Relaxed surfaces of AgYO2 (P63/mmc)

Miller indices refer to the conventional cell with roughly a = 3.5 Å, c = 12.4 Å. A slab's termination, or an adsorbate's site, needn't be the most stable one. Unless it was free, the lattice is the bulk crystal's, which may come from another functional.

A (10-10) slab (8 Ag, 16 O and 8 Y atoms), relaxed in r2SCAN:
32
Lattice="3.504 0 0 0 12.4079 0 0 0 26.4265" pbc="T T F"
O 0 7.261 7.79
Ag 0 9.306 7.824
O 0 11.351 7.79
Y 1.752 6.4 8.703
Y 1.752 12.212 8.703
O 0 1.052 9.647
O 0 5.151 9.647
Ag 0 3.102 9.792
O 1.752 7.235 10.728
Ag 1.752 9.306 10.722
O 1.752 11.377 10.728
Y 0 0.081 11.695
Y 0 6.123 11.695
O 1.752 1.051 12.744
O 1.752 5.153 12.744
Ag 1.752 3.102 12.757
O 0 7.255 13.682
Ag 0 9.306 13.67
O 0 11.357 13.682
Y 1.752 6.285 14.731
Y 1.752 12.327 14.731
O 0 1.031 15.699
Ag 0 3.102 15.705
O 0 5.173 15.699
Ag 1.752 9.306 16.635
O 1.752 7.256 16.779
O 1.752 11.355 16.779
Y 0 0.196 17.723
Y 0 6.008 17.723
O 1.752 1.057 18.637
Ag 1.752 3.102 18.603
O 1.752 5.147 18.637

A (21-30) slab (18 Ag, 36 O and 18 Y atoms), relaxed in r2SCAN:
72
Lattice="9.2706 0 0 0 12.4079 0 0 0 25.2401" pbc="T T F"
O 0.74 7.256 7.725
O 0.74 11.356 7.725
Ag 0.69 9.306 7.788
Y 2.588 6.246 8.244
Y 2.588 12.366 8.244
O 4.388 1.083 8.471
O 4.388 5.121 8.471
Ag 4.38 3.102 8.563
O 6.666 7.29 8.954
Ag 6.696 9.306 9.019
O 6.666 11.322 8.954
Y 8.613 6.473 9.224
Y 8.613 12.139 9.224
O 1.276 1.036 9.569
O 1.276 5.168 9.569
Ag 1.357 3.102 9.711
O 3.283 7.242 9.995
O 3.283 11.369 9.995
Ag 3.256 9.306 10.1
Y 5.344 0.094 10.202
Y 5.344 6.11 10.202
O 7.372 1.05 10.662
O 7.372 5.154 10.662
Ag 7.404 3.102 10.757
O 0.043 7.256 11.137
O 0.043 11.356 11.137
Ag 0.057 9.306 11.152
Y 1.983 0.09 11.56
Y 1.983 6.114 11.56
O 3.99 1.05 11.867
Ag 3.986 3.102 11.868
O 3.99 5.154 11.867
Ag 5.982 9.306 12.147
O 5.977 7.239 12.177
O 5.977 11.373 12.177
Y 7.946 0 12.62
Y 7.946 6.204 12.62
O 0.645 1.035 13.063
Ag 0.64 3.102 13.093
O 0.645 5.169 13.063
O 2.632 7.254 13.373
Ag 2.636 9.306 13.372
O 2.632 11.358 13.373
Y 4.639 6.294 13.68
Y 4.639 12.318 13.68
O 6.579 1.052 14.103
Ag 6.565 3.102 14.088
O 6.579 5.152 14.103
Ag 8.488 9.306 14.483
O 8.521 7.254 14.578
O 8.521 11.358 14.578
Y 1.278 6.298 15.038
Y 1.278 12.314 15.038
Ag 3.366 3.102 15.14
O 3.338 1.038 15.245
O 3.338 5.166 15.245
Ag 5.265 9.306 15.529
O 5.345 7.24 15.671
O 5.345 11.372 15.671
Y 7.28 0.269 16.016
Y 7.28 5.935 16.016
Ag 9.197 3.102 16.221
O 9.226 1.086 16.286
O 9.226 5.118 16.286
Ag 2.242 9.306 16.677
O 2.234 7.287 16.769
O 2.234 11.325 16.769
Y 4.034 0.042 16.996
Y 4.034 6.162 16.996
O 5.882 1.052 17.516
Ag 5.932 3.102 17.453
O 5.882 5.152 17.516

A (20-21) slab (14 Ag, 28 O and 14 Y atoms), relaxed in r2SCAN with the first 24 atoms held:
56
Lattice="3.504 0 0 1.752 25.0006 0 0 0 27.0973" pbc="T T F"
Y 3.504 5.421 11.539
O 1.752 0.176 11.917
Ag 1.752 2.22 12.167
O 1.752 18.896 12.168
Y 3.504 11.579 12.292
O 1.752 4.263 12.417
Ag 1.752 20.939 12.418
O 1.752 22.983 12.668
Y 3.504 17.738 13.045
O 1.752 12.492 13.423
O 3.504 6.212 13.674
Ag 1.752 14.536 13.673
Y 3.504 23.896 13.799
Ag 3.504 8.255 13.924
O 1.752 16.579 13.923
O 3.504 10.298 14.174
Y 1.752 5.053 14.552
O 1.752 24.809 14.929
Ag 3.504 1.851 15.179
O 3.504 18.528 15.18
Y 1.752 11.211 15.305
O 3.504 3.895 15.429
Ag 3.504 20.571 15.43
O 3.504 22.614 15.68
O 3.504 6.912 7.774
Ag 3.504 8.947 8.062
O 3.504 10.981 8.277
Y 1.752 5.945 8.568
Y 1.752 11.757 9.286
O 3.504 19.242 9.286
O 3.504 4.602 9.37
Ag 3.504 21.268 9.557
O 3.504 23.316 9.768
Ag 3.504 2.57 9.993
Y 1.752 18.245 10.081
O 3.504 12.854 10.377
O 1.752 6.555 10.673
Ag 3.504 14.873 10.798
Y 1.752 24.051 10.765
Ag 1.752 8.609 10.901
O 3.504 16.938 10.902
O 1.752 10.646 11.166
Y 1.752 17.198 16.019
O 3.504 12.164 16.404
Ag 3.504 14.213 16.545
O 1.752 5.818 16.674
Ag 1.752 7.886 16.729
O 3.504 16.24 16.809
Y 1.752 23.692 16.818
O 1.752 9.882 17.085
Y 3.504 4.544 17.526
O 3.504 24.461 17.806
Ag 1.752 1.501 18.02
O 1.752 3.525 18.287
Y 3.504 10.999 18.341
O 1.752 11.493 19.36
